Relaxed point defects in Y2CSe (P63/mmc)

Each is one defect in a periodic cell, named by the atoms that it adds and removes. Nearby atoms may have rearranged, and its site needn't be the most stable one. Unless it was free, the lattice is the bulk crystal's, which may come from another functional.

One C vacancy (C13Se14Y28, charge +2), relaxed in r2SCAN+rVV10:
55
Lattice="-7.5086 -6.5026 0 -9.3857 3.2513 0 0 0 -13.2127" pbc="T T T"
C -7.504 0.047 -13.208
Y -11.235 -4.34 -11.861
Y -13.164 -1.111 -11.86
Y -5.635 -1.084 -11.878
Y -9.402 -1.049 -11.859
Y -7.519 -4.203 -11.825
Y -1.992 -1.153 -11.835
Y -7.399 2.101 -11.832
Se -9.375 -5.433 -9.941
Se -15.042 -2.171 -9.945
Se -11.264 -2.165 -9.921
Se -3.777 -2.175 -9.91
Se -7.508 -2.143 -9.909
Se -9.386 1.107 -9.939
Se -5.615 1.071 -9.909
Y -11.257 -4.333 -7.93
Y -7.511 -4.338 -7.929
Y -13.144 -1.091 -7.93
Y -9.393 -1.074 -7.929
Y -5.632 -1.081 -7.914
Y -1.878 -1.083 -7.928
Y -7.512 2.169 -7.928
C -7.508 -6.501 -6.606
C -9.385 -3.251 -6.61
C -5.631 -3.252 -6.605
C -13.141 -3.25 -6.609
C -11.263 0.004 -6.608
C -7.51 0.004 -6.604
C -3.753 0.003 -6.604
Y -9.382 -5.417 -5.285
Y -15.016 -2.165 -5.285
Y -11.261 -2.166 -5.299
Y -7.501 -2.173 -5.285
Y -3.75 -2.157 -5.284
Y -9.383 1.09 -5.284
Y -5.637 1.086 -5.283
Se -7.508 -4.353 -3.274
Se -11.279 -4.319 -3.305
Se -13.116 -1.073 -3.304
Se -9.385 -1.105 -3.304
Se -5.63 -1.082 -3.292
Se -1.853 -1.078 -3.268
Se -7.519 2.185 -3.271
Y -9.497 -5.349 -1.382
Y -7.493 -2.2 -1.355
Y -14.902 -2.095 -1.378
Y -3.73 -2.137 -1.354
Y -9.375 0.956 -1.388
Y -5.659 1.092 -1.352
Y -11.26 -2.164 -1.335
C -9.388 -3.293 -0.005
C -5.669 -3.269 0
C -13.171 -3.226 0
C -11.226 0.021 -0.001
C -3.721 -0.022 -0.001

One C vacancy (C13Se14Y28, charge +3, atomic moments summing to 0.4 μB), relaxed in r2SCAN+rVV10:
55
Lattice="-7.5086 -6.5026 0 -9.3857 3.2513 0 0 0 -13.2127" pbc="T T T"
C -5.678 -3.281 -13.209
C -7.513 0.06 -13.206
Y -11.214 -4.341 -11.855
Y -13.173 -1.126 -11.854
Y -5.635 -1.085 -11.888
Y -9.411 -1.032 -11.852
Y -7.515 -4.152 -11.791
Y -2.039 -1.174 -11.8
Y -7.352 2.072 -11.794
Se -9.355 -5.439 -9.958
Se -15.051 -2.183 -9.961
Se -9.388 1.125 -9.957
Se -11.264 -2.165 -9.923
Se -3.791 -2.181 -9.909
Se -7.505 -2.125 -9.909
Se -5.598 1.058 -9.909
Y -11.255 -4.332 -7.93
Y -7.507 -4.336 -7.924
Y -13.146 -1.092 -7.929
Y -9.394 -1.074 -7.928
Y -5.633 -1.081 -7.906
Y -1.88 -1.081 -7.923
Y -7.512 2.168 -7.923
C -7.509 -6.501 -6.606
C -13.142 -3.25 -6.612
C -9.384 -3.252 -6.612
C -5.631 -3.253 -6.602
C -11.263 0.005 -6.611
C -7.51 0.004 -6.601
C -3.752 0.003 -6.601
Y -9.382 -5.416 -5.289
Y -15.015 -2.167 -5.29
Y -11.26 -2.167 -5.307
Y -7.501 -2.174 -5.285
Y -3.747 -2.155 -5.283
Y -9.388 1.088 -5.289
Y -5.64 1.084 -5.283
Se -7.506 -4.372 -3.256
Se -11.296 -4.305 -3.304
Se -13.102 -1.066 -3.304
Se -9.388 -1.12 -3.304
Se -5.63 -1.082 -3.291
Se -1.842 -1.065 -3.251
Se -7.539 2.191 -3.256
Y -9.543 -5.319 -1.42
Y -7.483 -2.216 -1.361
Y -14.855 -2.073 -1.414
Y -3.721 -2.122 -1.359
Y -9.379 0.904 -1.422
Y -5.68 1.094 -1.358
Y -11.259 -2.162 -1.325
C -9.381 -3.307 -0.007
C -13.185 -3.224 -0.002
C -11.217 0.033 -0.004
C -3.708 -0.023 0.001

One C vacancy (C13Se14Y28, charge +1, atomic moments summing to 0.6 μB), loosely relaxed in r2SCAN+rVV10:
55
Lattice="-7.5086 -6.5026 0 -9.3857 3.2513 0 0 0 -13.2127" pbc="T T T"
C -7.505 0.049 -13.206
C -3.721 -0.026 -13.208
Y -11.231 -4.335 -11.875
Y -13.158 -1.105 -11.872
Y -9.394 -1.058 -11.872
Y -5.632 -1.088 -11.889
Y -7.512 -4.205 -11.837
Y -1.977 -1.149 -11.842
Y -7.401 2.112 -11.844
Se -9.374 -5.428 -9.938
Se -15.033 -2.168 -9.935
Se -11.263 -2.17 -9.917
Se -3.769 -2.175 -9.911
Se -7.51 -2.141 -9.904
Se -9.383 1.105 -9.935
Se -5.614 1.076 -9.914
Y -11.256 -4.335 -7.93
Y -7.513 -4.337 -7.931
Y -13.139 -1.085 -7.93
Y -9.392 -1.071 -7.932
Y -5.625 -1.077 -7.919
Y -1.875 -1.08 -7.93
Y -7.508 2.165 -7.929
C -16.891 -3.251 -6.606
C -5.634 -3.252 -6.61
C -13.141 -3.247 -6.611
C -9.388 -3.247 -6.61
C -11.262 0.007 -6.607
C -7.509 -0.002 -6.603
C -3.751 0.001 -6.598
Y -9.381 -5.414 -5.283
Y -15.018 -2.163 -5.282
Y -11.267 -2.166 -5.294
Y -7.504 -2.178 -5.28
Y -3.756 -2.164 -5.283
Y -9.383 1.087 -5.28
Y -5.64 1.086 -5.284
Se -7.511 -4.352 -3.273
Se -11.28 -4.322 -3.306
Se -13.122 -1.072 -3.303
Se -9.385 -1.107 -3.306
Se -5.631 -1.078 -3.297
Se -1.864 -1.083 -3.278
Se -7.517 2.18 -3.276
Y -9.502 -5.359 -1.371
Y -14.911 -2.1 -1.372
Y -9.383 0.961 -1.377
Y -11.267 -2.163 -1.325
Y -7.498 -2.188 -1.342
Y -3.736 -2.143 -1.342
Y -5.658 1.087 -1.34
C -9.387 -3.293 -0.01
C -5.668 -3.28 -0.002
C -13.173 -3.225 -0.001
C -11.226 0.031 -0.001

One Se vacancy (C14Se13Y28, charge +2), relaxed in r2SCAN+rVV10:
55
Lattice="-7.5086 -6.5026 0 -9.3857 3.2513 0 0 0 -13.2127" pbc="T T T"
Y -11.263 -4.342 -11.865
Y -7.507 -4.341 -11.886
Y -13.131 -1.085 -11.868
Y -9.397 -1.086 -11.87
Y -5.628 -1.095 -11.867
Y -1.876 -1.105 -11.871
Y -7.511 2.161 -11.866
Se -9.385 -5.426 -9.916
Se -15.017 -2.168 -9.913
Se -11.262 -2.173 -9.915
Se -7.51 -2.172 -9.913
Se -3.757 -2.171 -9.913
Se -9.384 1.08 -9.913
Se -5.633 1.078 -9.915
Y -11.261 -4.34 -7.963
Y -13.133 -1.078 -7.958
Y -9.399 -1.084 -7.957
Y -5.631 -1.088 -7.963
Y -1.878 -1.099 -7.958
Y -7.509 2.165 -7.963
Y -7.511 -4.34 -7.939
C -13.16 -3.26 -6.606
C -9.391 -3.261 -6.598
C -5.628 -3.253 -6.599
C -11.259 -0.005 -6.613
C -7.495 -0.023 -6.605
C -3.745 0.013 -6.609
C -9.379 3.246 -6.594
Y -9.453 -5.46 -5.359
Y -14.945 -2.21 -5.357
Y -7.505 -2.094 -5.358
Y -11.241 -2.17 -5.283
Y -3.76 -2.192 -5.283
Y -9.393 1.098 -5.283
Y -5.631 1.082 -5.286
Se -11.193 -4.36 -3.308
Se -9.357 -1.151 -3.306
Se -13.204 -1.085 -3.306
Se -5.684 -1.143 -3.309
Se -1.836 -1.028 -3.308
Se -7.522 2.233 -3.308
Y -9.453 -5.459 -1.256
Y -14.947 -2.213 -1.259
Y -11.239 -2.177 -1.331
Y -3.758 -2.19 -1.332
Y -7.501 -2.096 -1.258
Y -9.392 1.097 -1.333
Y -5.628 1.078 -1.331
C -13.162 -3.261 -0.009
C -9.389 -3.259 -0.016
C -5.628 -3.253 -0.017
C -11.262 -0.004 -0.001
C -7.499 -0.023 -0.012
C -3.745 0.013 -0.007
C -9.381 3.247 -0.019

One Y vacancy (C14Se14Y27, charge -3), relaxed in r2SCAN+rVV10:
55
Lattice="-7.5086 -6.5026 0 -9.3857 3.2513 0 0 0 -13.2127" pbc="T T T"
C -13.224 -3.244 -13.2
C -7.466 -0.079 -13.198
C -11.262 0.006 -13.206
C -3.708 0.072 -13.201
Y -11.211 -4.312 -11.889
Y -9.385 -1.162 -11.901
Y -5.635 -1.137 -11.892
Y -13.2 -1.034 -11.907
Y -1.809 -1.047 -11.907
Y -7.558 2.213 -11.89
Se -9.397 -5.421 -9.866
Se -15.009 -2.173 -9.869
Se -11.271 -2.155 -9.897
Se -7.51 -2.158 -9.874
Se -3.746 -2.167 -9.893
Se -9.397 1.077 -9.901
Se -5.633 1.084 -9.908
Y -7.509 -4.333 -8.005
Y -5.652 -1.085 -7.952
Y -7.504 2.19 -7.95
Y -11.25 -4.347 -7.95
Y -13.154 -1.09 -7.947
Y -9.378 -1.086 -7.949
Y -1.878 -1.068 -7.945
C -13.148 -3.257 -6.594
C -9.386 -3.249 -6.601
C -5.624 -3.249 -6.604
C -11.258 -0.001 -6.601
C -7.501 -0.004 -6.598
C -3.754 0.007 -6.598
C 0 0 -6.599
Y -9.383 -5.41 -5.278
Y -15.017 -2.166 -5.277
Y -11.26 -2.169 -5.283
Y -7.501 -2.163 -5.283
Y -3.756 -2.157 -5.281
Y -9.379 1.088 -5.282
Y -5.626 1.089 -5.275
Se -11.257 -4.349 -3.307
Se -7.507 -4.33 -3.296
Se -13.161 -1.075 -3.34
Se -9.372 -1.108 -3.335
Se -5.647 -1.074 -3.306
Se -1.854 -1.059 -3.341
Se -7.489 2.18 -3.309
Y -11.304 -2.144 -1.337
Y -3.713 -2.141 -1.342
Y -9.384 1.041 -1.339
Y -5.631 1.092 -1.282
Y -9.33 -5.367 -1.217
Y -7.492 -2.232 -1.223
Y -15.085 -2.137 -1.219
C -9.596 -3.142 -0.119
C -5.431 -3.134 -0.117
C -9.379 3.022 -0.12

One Y vacancy (C14Se14Y27, charge -2, atomic moments summing to 0.6 μB), loosely relaxed in r2SCAN+rVV10:
55
Lattice="-7.5086 -6.5026 0 -9.3857 3.2513 0 0 0 -13.2127" pbc="T T T"
C -13.207 -3.243 -13.194
C -7.467 -0.072 -13.2
C -11.244 -0.016 -13.208
C -3.704 0.073 -13.202
Y -11.26 -4.345 -11.868
Y -9.386 -1.097 -11.878
Y -5.644 -1.138 -11.884
Y -13.183 -1.036 -11.891
Y -1.823 -1.047 -11.9
Y -7.551 2.216 -11.885
Se -9.425 -5.426 -9.869
Se -15.001 -2.176 -9.879
Se -11.266 -2.155 -9.899
Se -3.747 -2.167 -9.893
Se -7.516 -2.141 -9.875
Se -9.402 1.09 -9.903
Se -5.641 1.081 -9.91
Y -7.512 -4.334 -8.004
Y -11.254 -4.348 -7.943
Y -13.154 -1.092 -7.944
Y -9.379 -1.087 -7.941
Y -5.654 -1.086 -7.947
Y -1.881 -1.063 -7.938
Y -7.503 2.194 -7.946
C -16.891 -3.25 -6.596
C -13.14 -3.255 -6.596
C -9.39 -3.248 -6.599
C -5.629 -3.248 -6.6
C -11.264 0.001 -6.6
C -7.505 0.004 -6.598
C -3.759 0.005 -6.593
Y -9.385 -5.413 -5.282
Y -15.012 -2.165 -5.276
Y -11.259 -2.165 -5.279
Y -7.506 -2.161 -5.285
Y -3.754 -2.165 -5.279
Y -9.379 1.087 -5.28
Y -5.629 1.088 -5.273
Se -11.258 -4.345 -3.297
Se -7.5 -4.332 -3.301
Se -13.15 -1.085 -3.312
Se -9.378 -1.11 -3.322
Se -5.639 -1.074 -3.302
Se -1.858 -1.064 -3.332
Se -7.489 2.178 -3.306
Y -9.373 1.033 -1.354
Y -9.334 -5.428 -1.265
Y -7.453 -2.2 -1.268
Y -11.298 -2.15 -1.325
Y -3.711 -2.149 -1.349
Y -5.629 1.095 -1.292
Y -15.091 -2.126 -1.231
C -9.56 -3.148 -0.132
C -5.44 -3.125 -0.132
C -9.402 3.026 -0.144

One interstitial C atom (C15Se14Y28, charge +2), loosely relaxed in r2SCAN+rVV10:
57
Lattice="-7.5086 -6.5026 0 -9.3857 3.2513 0 0 0 -13.2127" pbc="T T T"
C -9.371 -3.293 -13.18
C -13.134 -3.227 -13.186
C -5.653 -3.244 -13.187
C -11.245 -0.005 -13.171
C -7.516 0.045 -13.162
C -3.762 -0.022 -13.17
C -0.424 -0.24 -12.764
Y -11.245 -4.341 -11.824
Y -7.508 -4.238 -11.806
Y -13.18 -1.143 -11.835
Y -9.408 -1.054 -11.812
Y -5.687 -1.082 -11.836
Y -7.421 2.114 -11.811
Y -2.167 -1.255 -11.658
Se -9.395 -5.434 -9.888
Se -15.048 -2.197 -9.907
Se -11.286 -2.17 -9.884
Se -7.535 -2.163 -9.879
Se -9.403 1.09 -9.883
Se -5.626 1.074 -9.881
Se -3.892 -2.238 -9.785
Y -11.256 -4.336 -7.893
Y -7.507 -4.339 -7.886
Y -13.15 -1.11 -7.872
Y -9.398 -1.083 -7.893
Y -5.664 -1.073 -7.864
Y -1.888 -1.085 -7.885
Y -7.511 2.167 -7.888
C -13.139 -3.259 -6.566
C -9.376 -3.257 -6.563
C -5.635 -3.246 -6.551
C -11.255 0.005 -6.585
C -7.525 0.004 -6.566
C -3.757 0.014 -6.564
C -9.385 3.248 -6.575
Y -15.013 -2.163 -5.257
Y -11.233 -2.168 -5.271
Y -3.743 -2.138 -5.257
Y -9.372 -5.422 -5.247
Y -7.498 -2.168 -5.239
Y -9.39 1.093 -5.243
Y -5.641 1.085 -5.239
Se -11.265 -4.318 -3.264
Se -9.362 -1.083 -3.259
Se -5.613 -1.084 -3.251
Se -13.01 -1.017 -3.348
Se -7.487 -4.336 -3.249
Se -1.843 -1.056 -3.217
Se -7.505 2.196 -3.249
Y -14.731 -1.995 -1.477
Y -9.471 -5.354 -1.327
Y -11.199 -2.169 -1.302
Y -7.491 -2.184 -1.327
Y -3.726 -2.105 -1.307
Y -9.38 0.985 -1.327
Y -5.651 1.091 -1.32
C -16.476 -3.009 -0.376

One interstitial C atom (C15Se14Y28, charge +4), loosely relaxed in r2SCAN+rVV10:
57
Lattice="-7.5086 -6.5026 0 -9.3857 3.2513 0 0 0 -13.2127" pbc="T T T"
C -9.46 -3.264 -13.204
C -16.374 -3.234 -13.175
C -15.02 -3.219 -13.19
C -13.668 -3.224 -13.207
C -11.26 0.016 -13.198
C -7.491 -0.018 -13.151
C -3.685 0.056 -13.188
Y -7.419 -4.269 -11.858
Y -5.623 -1.129 -11.854
Y -13.22 -1.034 -11.852
Y -11.148 -4.402 -11.78
Y -9.446 -1.152 -11.826
Y -1.942 -1.14 -11.807
Y -7.501 1.759 -11.46
Se -9.321 -5.429 -9.956
Se -11.316 -2.19 -9.952
Se -15.018 -2.212 -9.909
Se -7.503 -2.156 -9.917
Se -3.763 -2.171 -9.923
Se -9.503 1.043 -9.839
Se -5.512 1.034 -9.835
Y -11.241 -4.302 -7.897
Y -7.496 -4.324 -7.917
Y -13.137 -1.074 -7.916
Y -9.399 -1.083 -7.909
Y -5.637 -1.081 -7.89
Y -1.899 -1.058 -7.887
Y -7.513 2.178 -7.87
C -7.507 -6.476 -6.59
C -13.144 -3.239 -6.591
C -9.39 -3.224 -6.603
C -5.625 -3.227 -6.596
C -11.266 0.026 -6.589
C -7.516 0.01 -6.59
C -3.747 0.026 -6.578
Y -9.4 -5.4 -5.288
Y -15.015 -2.139 -5.311
Y -11.243 -2.146 -5.3
Y -7.494 -2.129 -5.288
Y -3.751 -2.118 -5.278
Y -9.386 1.112 -5.268
Y -5.65 1.107 -5.266
Se -7.63 -4.24 -3.342
Se -5.635 -1.052 -3.255
Se -13.019 -0.995 -3.346
Se -9.383 -1.041 -3.262
Se -7.505 2.25 -3.268
Se -11.334 -4.279 -3.238
Se -1.825 -1.021 -3.235
Y -15.023 -1.724 -1.733
Y -9.516 -5.305 -1.404
Y -11.186 -2.075 -1.38
Y -3.688 -2.063 -1.351
Y -7.521 -2.087 -1.328
Y -9.31 1.073 -1.327
Y -5.717 1.058 -1.318
C -5.651 -3.192 -0.036

One interstitial C atom (C15Se14Y28, charge -2), loosely relaxed in r2SCAN+rVV10:
57
Lattice="-7.5086 -6.5026 0 -9.3857 3.2513 0 0 0 -13.2127" pbc="T T T"
C -13.046 -3.243 -13.18
C -7.467 -0.082 -13.191
C -8.91 2.968 -12.85
Y -11.224 -4.317 -11.909
Y -7.484 -4.335 -11.914
Y -13.145 -1.112 -11.885
Y -9.362 -1.068 -11.887
Y -5.615 -1.119 -11.906
Y -1.853 -1.075 -11.929
Y -7.271 2.022 -11.758
Se -9.347 -5.427 -9.921
Se -14.999 -2.194 -9.879
Se -11.248 -2.178 -9.894
Se -7.504 -2.179 -9.9
Se -3.728 -2.18 -9.908
Se -9.368 1.066 -9.87
Se -5.531 1.011 -9.819
Y -11.252 -4.335 -7.931
Y -7.499 -4.341 -7.938
Y -13.144 -1.087 -7.945
Y -9.384 -1.084 -7.936
Y -5.622 -1.103 -7.921
Y -1.872 -1.083 -7.945
Y -7.5 2.162 -7.93
C -7.507 -6.502 -6.606
C -13.142 -3.251 -6.614
C -5.627 -3.254 -6.615
C -9.388 -3.249 -6.614
C -11.276 0.006 -6.603
C -7.513 -0.01 -6.6
C -3.747 0.001 -6.593
Y -9.388 -5.414 -5.276
Y -15.021 -2.162 -5.269
Y -7.519 -2.172 -5.276
Y -3.759 -2.166 -5.269
Y -11.267 -2.14 -5.29
Y -9.4 1.087 -5.279
Y -5.647 1.078 -5.287
Se -11.371 -4.263 -3.399
Se -7.524 -4.317 -3.341
Se -13.167 -1.067 -3.303
Se -9.389 -1.066 -3.306
Se -5.652 -1.077 -3.317
Se -1.898 -1.065 -3.337
Se -7.549 2.173 -3.3
Y -9.628 -5.275 -1.458
Y -15.043 -2.18 -1.287
Y -7.534 -2.189 -1.322
Y -11.283 -2.135 -1.31
Y -3.747 -2.138 -1.325
Y -9.411 1.088 -1.3
Y -5.676 1.067 -1.303
C -7.988 -6.216 -0.363
C -5.633 -3.309 0.001
C -9.432 -3.172 -0.023
C -3.852 -0.005 -0.032
C -11.257 0.054 -0.004

One interstitial C atom (C15Se14Y28, charge +1, atomic moments summing to 0.6 μB), loosely relaxed in r2SCAN+rVV10:
57
Lattice="-7.5086 -6.5026 0 -9.3857 3.2513 0 0 0 -13.2127" pbc="T T T"
C -9.373 -3.291 -13.184
C -5.65 -3.265 -13.193
C -13.127 -3.218 -13.178
C -11.249 0.02 -13.161
C -7.518 0.044 -13.155
C -3.765 -0.03 -13.176
C -0.425 -0.24 -12.766
Y -11.24 -4.348 -11.832
Y -7.505 -4.241 -11.812
Y -13.164 -1.129 -11.835
Y -9.403 -1.072 -11.825
Y -5.682 -1.085 -11.845
Y -7.422 2.127 -11.816
Y -2.166 -1.252 -11.656
Se -9.394 -5.431 -9.881
Se -15.036 -2.182 -9.899
Se -11.278 -2.185 -9.874
Se -7.531 -2.161 -9.873
Se -9.401 1.082 -9.889
Se -5.63 1.068 -9.881
Se -3.891 -2.228 -9.781
Y -11.259 -4.348 -7.894
Y -7.51 -4.338 -7.894
Y -13.141 -1.101 -7.876
Y -9.39 -1.074 -7.896
Y -5.661 -1.071 -7.864
Y -1.882 -1.085 -7.89
Y -7.519 2.165 -7.893
C -7.511 -6.5 -6.568
C -13.144 -3.257 -6.576
C -9.379 -3.254 -6.571
C -5.64 -3.252 -6.557
C -11.252 0.008 -6.58
C -7.518 0.006 -6.561
C -3.751 0.003 -6.559
Y -15.013 -2.163 -5.251
Y -11.238 -2.174 -5.274
Y -3.75 -2.15 -5.253
Y -9.38 -5.413 -5.24
Y -7.502 -2.174 -5.24
Y -9.386 1.094 -5.24
Y -5.633 1.094 -5.24
Se -13.006 -1.027 -3.352
Se -11.268 -4.308 -3.259
Se -9.366 -1.09 -3.272
Se -5.622 -1.068 -3.258
Se -7.501 2.184 -3.255
Se -7.491 -4.329 -3.247
Se -1.852 -1.062 -3.229
Y -14.73 -1.997 -1.479
Y -9.472 -5.365 -1.322
Y -11.204 -2.163 -1.29
Y -7.501 -2.17 -1.311
Y -3.735 -2.12 -1.306
Y -9.384 0.984 -1.324
Y -5.657 1.098 -1.306
C -16.473 -3.011 -0.375

One interstitial C atom (C15Se14Y28, charge +3, atomic moments summing to 0.6 μB), loosely relaxed in r2SCAN+rVV10:
57
Lattice="-7.5086 -6.5026 0 -9.3857 3.2513 0 0 0 -13.2127" pbc="T T T"
C -9.471 -3.262 -13.203
C -16.374 -3.226 -13.19
C -15.019 -3.226 -13.195
C -13.664 -3.238 -13.201
C -11.265 0.02 -13.195
C -7.506 -0.029 -13.158
C -3.671 0.054 -13.189
Y -7.419 -4.268 -11.87
Y -5.609 -1.103 -11.862
Y -13.213 -1.028 -11.868
Y -11.173 -4.385 -11.795
Y -9.457 -1.154 -11.83
Y -1.934 -1.119 -11.816
Y -7.495 1.752 -11.477
Se -9.33 -5.421 -9.95
Se -15.018 -2.212 -9.911
Se -11.312 -2.183 -9.929
Se -7.5 -2.151 -9.924
Se -3.751 -2.167 -9.92
Se -9.496 1.036 -9.838
Se -5.516 1.043 -9.82
Y -11.246 -4.302 -7.896
Y -7.495 -4.319 -7.923
Y -13.142 -1.072 -7.919
Y -9.39 -1.083 -7.906
Y -5.635 -1.079 -7.896
Y -1.893 -1.062 -7.887
Y -7.51 2.178 -7.876
C -7.503 -6.475 -6.594
C -13.147 -3.235 -6.588
C -9.394 -3.227 -6.604
C -5.629 -3.224 -6.595
C -11.266 0.015 -6.59
C -7.508 0.015 -6.584
C -3.746 0.023 -6.581
Y -9.403 -5.405 -5.287
Y -11.247 -2.156 -5.29
Y -15.018 -2.137 -5.304
Y -7.504 -2.131 -5.287
Y -3.748 -2.12 -5.278
Y -9.391 1.112 -5.27
Y -5.641 1.112 -5.258
Se -7.628 -4.246 -3.359
Se -5.641 -1.06 -3.257
Se -13.03 -0.99 -3.347
Se -9.389 -1.039 -3.266
Se -1.828 -1.023 -3.253
Se -7.51 2.245 -3.271
Se -11.317 -4.293 -3.228
Y -15.03 -1.713 -1.71
Y -9.477 -5.327 -1.383
Y -11.2 -2.086 -1.37
Y -3.681 -2.054 -1.351
Y -7.535 -2.105 -1.321
Y -9.321 1.068 -1.313
Y -5.719 1.055 -1.312
C -5.637 -3.18 -0.028

One interstitial C atom (C15Se14Y28, charge -1, atomic moments summing to 0.6 μB), loosely relaxed in r2SCAN+rVV10:
57
Lattice="-7.5086 -6.5026 0 -9.3857 3.2513 0 0 0 -13.2127" pbc="T T T"
C -5.641 -3.312 -13.209
C -13.08 -3.248 -13.189
C -7.453 -0.076 -13.189
C -8.916 2.975 -12.847
Y -11.213 -4.321 -11.904
Y -7.492 -4.333 -11.909
Y -13.142 -1.107 -11.884
Y -9.362 -1.073 -11.882
Y -5.617 -1.124 -11.895
Y -1.896 -1.093 -11.905
Y -7.258 2.022 -11.743
Se -9.357 -5.426 -9.925
Se -14.993 -2.176 -9.885
Se -11.252 -2.175 -9.901
Se -7.499 -2.189 -9.908
Se -3.732 -2.185 -9.908
Se -9.373 1.08 -9.886
Se -5.514 1.01 -9.819
Y -11.246 -4.328 -7.922
Y -7.5 -4.345 -7.934
Y -13.142 -1.09 -7.934
Y -9.382 -1.084 -7.939
Y -5.629 -1.108 -7.92
Y -1.876 -1.084 -7.939
Y -7.497 2.169 -7.931
C -5.633 -3.257 -6.605
C -13.142 -3.247 -6.61
C -9.383 -3.247 -6.608
C -11.265 0.009 -6.609
C -7.514 -0.006 -6.607
C -3.754 -0.002 -6.599
C -9.385 3.247 -6.606
Y -9.392 -5.422 -5.283
Y -15.024 -2.164 -5.275
Y -7.517 -2.168 -5.273
Y -3.757 -2.162 -5.278
Y -11.264 -2.14 -5.294
Y -9.397 1.086 -5.276
Y -5.653 1.076 -5.29
Se -11.379 -4.261 -3.398
Se -7.524 -4.33 -3.325
Se -13.165 -1.068 -3.305
Se -9.397 -1.067 -3.3
Se -5.646 -1.077 -3.313
Se -1.902 -1.076 -3.33
Se -7.542 2.178 -3.289
Y -9.64 -5.274 -1.47
Y -15.001 -2.159 -1.308
Y -7.533 -2.178 -1.33
Y -11.281 -2.128 -1.317
Y -3.754 -2.145 -1.33
Y -9.405 1.081 -1.305
Y -5.683 1.07 -1.312
C -7.981 -6.227 -0.367
C -9.443 -3.174 -0.025
C -3.818 -0.005 -0.024
C -11.255 0.06 -0.004

One interstitial Y atom (C14Se14Y29, charge +3), relaxed in r2SCAN+rVV10:
57
Lattice="-7.5086 -6.5026 0 -9.3857 3.2513 0 0 0 -13.2127" pbc="T T T"
C -13.123 -3.213 -13.024
Y -10.968 -4.484 -12.004
Y -13.149 -0.695 -12.015
Y -7.816 2.032 -11.996
Y -7.494 -4.272 -11.918
Y -9.382 -1.078 -11.917
Y -1.883 -1.051 -11.915
Y -5.666 -1.034 -11.921
Y -13.137 -3.207 -10.712
Se -9.359 -5.403 -9.896
Se -7.513 -2.134 -9.92
Se -3.764 -2.116 -9.892
Se -9.421 1.095 -9.896
Se -15.213 -2.05 -9.813
Se -11.075 -2.036 -9.807
Se -5.609 0.921 -9.804
Y -13.138 -1.009 -7.852
Y -1.879 -1.049 -7.893
Y -7.553 2.186 -7.853
Y -11.227 -4.327 -7.847
Y -7.569 -4.261 -7.847
Y -5.639 -1.12 -7.85
Y -9.325 -1.015 -7.844
C -7.507 -6.48 -6.567
C -13.137 -3.221 -6.631
C -9.383 -3.224 -6.557
C -5.632 -3.22 -6.558
C -11.27 0.026 -6.569
C -7.507 0.039 -6.56
C -3.748 0.03 -6.571
Y -15.016 -2.14 -5.255
Y -11.267 -2.127 -5.252
Y -5.62 1.122 -5.254
Y -9.393 -5.384 -5.239
Y -7.506 -2.129 -5.219
Y -3.747 -2.135 -5.239
Y -9.391 1.128 -5.239
Se -11.276 -4.293 -3.267
Se -7.473 -4.308 -3.293
Se -13.14 -1.069 -3.27
Se -9.409 -1.073 -3.292
Se -5.64 -1.017 -3.288
Se -1.877 -1.042 -3.321
Se -7.493 2.207 -3.268
Y -9.337 -5.393 -1.431
Y -7.514 -2.129 -1.388
Y -3.762 -2.083 -1.433
Y -9.421 1.092 -1.429
Y -15.016 -2.128 -1.317
Y -11.269 -2.132 -1.313
Y -5.631 1.13 -1.322
C -9.347 -3.249 -0.026
C -5.632 -3.172 -0.034
C -7.554 0.018 -0.021
C -3.727 0.029 -0.043
C -0.017 0.001 -0.046
C -11.285 0.059 -0.047

C in place of one Se atom (C15Se13Y28, charge -2), loosely relaxed in r2SCAN+rVV10:
56
Lattice="-7.5086 -6.5026 0 -9.3857 3.2513 0 0 0 -13.2127" pbc="T T T"
C -7.517 0.063 -13.193
Y -7.516 -4.351 -11.925
Y -11.262 -4.344 -11.921
Y -13.157 -1.105 -11.926
Y -9.354 -1.106 -11.925
Y -5.649 -1.096 -11.938
Y -1.882 -1.074 -11.916
Y -7.502 2.16 -11.923
Se -9.389 -5.421 -9.912
Se -15.025 -2.166 -9.918
Se -11.258 -2.167 -9.914
Se -7.5 -2.178 -9.917
Se -3.762 -2.169 -9.913
Se -9.389 1.079 -9.915
Se -5.628 1.075 -9.913
Y -11.263 -4.339 -7.902
Y -7.509 -4.343 -7.904
Y -13.163 -1.109 -7.904
Y -9.354 -1.099 -7.902
Y -5.651 -1.092 -7.89
Y -1.88 -1.066 -7.905
Y -7.504 2.169 -7.901
C -7.52 -6.487 -6.575
C -13.095 -3.257 -6.613
C -9.364 -3.267 -6.584
C -5.631 -3.266 -6.579
C -11.259 -0.011 -6.6
C -3.778 -0.032 -6.602
C -7.519 0.065 -6.626
Y -11.276 -2.174 -5.285
Y -3.746 -2.155 -5.287
Y -9.376 1.062 -5.285
Y -5.628 1.076 -5.287
Y -9.261 -5.352 -5.125
Y -7.506 -2.382 -5.067
Y -15.155 -2.09 -5.106
Se -11.287 -4.32 -3.307
C -7.476 -4.269 -3.322
Se -13.101 -1.082 -3.31
Se -9.402 -1.058 -3.306
Se -5.594 -1.052 -3.306
Se -1.88 -1.105 -3.303
Se -7.506 2.132 -3.308
Y -7.504 -2.401 -1.56
Y -9.279 -5.367 -1.47
Y -15.148 -2.099 -1.504
Y -11.28 -2.177 -1.332
Y -3.75 -2.165 -1.331
Y -9.367 1.055 -1.329
Y -5.633 1.077 -1.327
C -7.521 -6.481 -0.042
C -13.096 -3.258 -0.001
C -9.373 -3.265 -0.037
C -5.629 -3.273 -0.034
C -11.256 -0.004 -0.021
C -3.774 -0.028 -0.021
